Relaxed surfaces of NiPt3Sn4 (P-3m1)

Miller indices refer to the conventional cell with roughly a = 4.1 Å, c = 10.8 Å. A slab's termination, or an adsorbate's site, needn't be the most stable one. Unless it was free, the lattice is the bulk crystal's, which may come from another functional.

A (10-10) slab (3 Ni, 9 Pt and 12 Sn atoms), relaxed in PBEsol:
24
Lattice="4.0785 0 0 0 10.6562 0 0 0 23.6989" pbc="T T F"
Sn 0 3.937 7.217
Sn 0 9.481 7.338
Pt 2.039 5.345 8.328
Ni 2.039 0.017 8.422
Pt 2.039 2.565 8.367
Pt 2.039 8.078 8.376
Sn 0 1.21 9.497
Sn 0 6.692 9.477
Sn 2.039 3.969 10.645
Sn 2.039 9.447 10.689
Ni 0 0 11.849
Pt 0 2.581 11.844
Pt 0 5.328 11.849
Pt 0 8.075 11.855
Sn 2.039 1.209 13.01
Sn 2.039 6.687 13.054
Sn 0 3.964 14.222
Sn 0 9.446 14.202
Pt 2.039 2.578 15.323
Pt 2.039 8.091 15.332
Ni 2.039 10.639 15.277
Pt 2.039 5.311 15.37
Sn 0 1.175 16.361
Sn 0 6.719 16.482

A (10-13) slab (10 Ni, 30 Pt and 40 Sn atoms), relaxed in PBEsol:
80
Lattice="8.157 0 0 2.0393 15.0278 0 0 0 26.803" pbc="T T F"
Sn 2.032 8.713 7.612
Sn 6.125 8.672 7.604
Pt 4.116 10.412 7.949
Pt 8.119 10.428 7.944
Sn 2.044 12.107 7.987
Sn 6.11 12.248 8.108
Pt 2.015 6.174 8.529
Pt 6.145 6.161 8.53
Sn 2.196 0.014 8.748
Sn 5.971 0.028 8.75
Sn 2.004 3.587 8.864
Sn 6.159 3.576 8.863
Pt 8.165 1.69 9.012
Pt 4.078 1.807 8.978
Ni 2.041 14.137 9.526
Ni 4.069 12.523 9.643
Ni 8.163 12.532 9.633
Sn 4.08 6.439 10.129
Sn 8.158 6.437 10.179
Pt 2.043 8.282 10.346
Pt 6.117 8.284 10.349
Sn 4.085 10.049 10.562
Sn 8.152 10.049 10.555
Pt 4.083 3.792 10.805
Pt 8.159 3.769 10.822
Sn 6.12 12.564 11.345
Sn 2.036 12.471 11.428
Pt 4.072 14.348 11.463
Pt 8.165 14.353 11.46
Sn 4.077 1.137 11.578
Sn 8.158 1.15 11.606
Ni 2.034 10.042 12.225
Ni 6.123 10.063 12.227
Sn 2.047 3.906 12.636
Sn 6.116 3.911 12.642
Pt 4.078 5.73 12.752
Pt 8.161 5.709 12.798
Sn 2.039 7.533 12.949
Sn 6.12 7.532 12.944
Pt 2.039 1.288 13.401
Pt 6.118 1.288 13.401
Sn 4.079 10.07 13.854
Sn 8.155 10.071 13.859
Pt 6.113 11.894 14.004
Pt 2.04 11.873 14.051
Sn 4.071 13.697 14.167
Sn 8.159 13.692 14.161
Ni 8.152 7.54 14.576
Ni 4.083 7.561 14.578
Sn 4.077 1.425 15.197
Sn 8.158 1.439 15.225
Pt 6.11 3.25 15.343
Pt 2.046 3.255 15.34
Sn 4.082 5.132 15.375
Sn 8.155 5.039 15.458
Pt 2.034 13.811 15.998
Pt 6.115 13.834 15.981
Sn 2.032 7.554 16.241
Sn 6.122 7.554 16.248
Pt 4.075 9.321 16.457
Pt 8.158 9.319 16.454
Sn 6.117 11.166 16.624
Sn 2.038 11.164 16.674
Ni 2.049 5.08 17.16
Ni 6.112 5.071 17.17
Ni 4.076 3.466 17.277
Pt 8.158 0.768 17.825
Pt 4.071 0.885 17.791
Sn 4.114 14.016 17.939
Sn 8.115 14.027 17.94
Sn 6.265 2.547 18.053
Sn 1.883 2.561 18.055
Pt 4.103 11.429 18.274
Pt 8.13 11.442 18.273
Sn 8.165 5.355 18.695
Sn 4.073 5.496 18.816
Pt 2.002 7.191 18.854
Pt 6.156 7.175 18.858
Sn 4.086 8.89 19.191
Sn 8.15 8.931 19.199

A (10-11) slab (8 Ni, 24 Pt and 32 Sn atoms), relaxed in PBEsol:
64
Lattice="8.157 0 0 2.0393 11.2263 0 0 0 27.6908" pbc="T T F"
Sn 2.025 4.084 7.383
Sn 6.134 4.079 7.376
Ni 2.04 11.2 7.576
Pt 8.159 2.412 8.012
Pt 4.079 2.433 8.066
Sn 2.133 0.735 8.625
Sn 6.029 0.739 8.63
Pt 4.084 5.079 8.85
Pt 8.153 5.07 8.863
Sn 2.04 9.249 9.048
Sn 6.116 9.285 9.14
Pt 4.073 7.649 9.727
Pt 8.163 7.652 9.732
Sn 2.039 5.999 10.346
Sn 6.12 6.008 10.346
Ni 4.079 10.129 10.508
Ni 8.156 10.128 10.509
Sn 8.157 2.992 10.614
Sn 4.078 3.032 10.652
Pt 2.046 1.332 11.289
Pt 6.111 1.332 11.294
Sn 2.04 10.875 11.986
Sn 6.117 10.88 12.004
Pt 2.028 3.952 12.165
Pt 6.13 3.956 12.161
Sn 4.076 8.257 12.348
Sn 8.159 8.255 12.351
Pt 2.041 6.569 13.012
Pt 6.115 6.571 13.017
Sn 4.08 4.89 13.728
Sn 8.156 4.895 13.731
Ni 2.039 9.002 13.844
Ni 6.118 9.005 13.847
Sn 2.037 1.891 13.963
Sn 6.119 1.886 13.96
Pt 4.076 0.212 14.679
Pt 8.16 0.21 14.674
Sn 4.081 9.75 15.343
Sn 8.155 9.753 15.34
Pt 4.09 2.829 15.526
Pt 8.145 2.825 15.53
Sn 2.04 7.128 15.687
Sn 6.117 7.132 15.705
Pt 4.071 5.449 16.402
Pt 8.164 5.449 16.396
Sn 2.039 3.749 17.039
Sn 6.118 3.789 17.077
Ni 4.078 7.879 17.182
Ni 8.158 7.879 17.182
Sn 4.079 0.782 17.345
Sn 8.155 0.773 17.345
Pt 4.084 10.359 17.964
Pt 8.151 10.355 17.959
Sn 2.041 8.722 18.551
Sn 6.117 8.758 18.643
Pt 2.034 1.703 18.841
Pt 6.121 1.711 18.828
Sn 3.984 6.047 19.066
Sn 8.246 6.042 19.061
Pt 2.039 4.348 19.625
Pt 6.116 4.369 19.678
Ni 6.117 6.807 20.114
Sn 4.092 2.697 20.308
Sn 8.141 2.703 20.315

A (01-11) slab (4 Ni, 12 Pt and 16 Sn atoms), relaxed in PBEsol with the first 11 atoms held:
32
Lattice="4.0785 0 0 -2.0393 11.2263 0 0 0 27.5055" pbc="T T F"
Sn 2.039 8.965 11.857
Pt 0 4.664 12.042
Sn 2.039 0.726 12.107
Ni 0 2.223 12.851
Sn 2.039 3.719 13.595
Pt 2.039 11.008 13.66
Sn 0 6.707 13.845
Pt 2.039 8.391 14.527
Sn 0 10.076 15.209
Pt 2.039 5.775 15.395
Sn 0 1.837 15.459
Sn 0 4.561 7.314
Pt 2.039 6.262 7.939
Sn 0 7.859 8.476
Pt 2.039 3.569 8.751
Sn 2.039 10.979 8.847
Ni 2.039 1.163 9.57
Sn 0 2.624 10.243
Pt 0 9.891 10.258
Sn 2.039 5.623 10.52
Pt 0 7.294 11.181
Ni 2.039 3.324 16.2
Sn 0 4.832 16.894
Pt 2.039 0.879 16.972
Sn 2.039 7.862 17.197
Pt 0 9.502 17.864
Pt 0 6.892 18.649
Sn 2.039 11.117 18.595
Sn 2.039 2.9 18.792
Ni 0 4.428 19.437
Pt 0 1.974 20.114
Sn 2.039 5.858 20.056
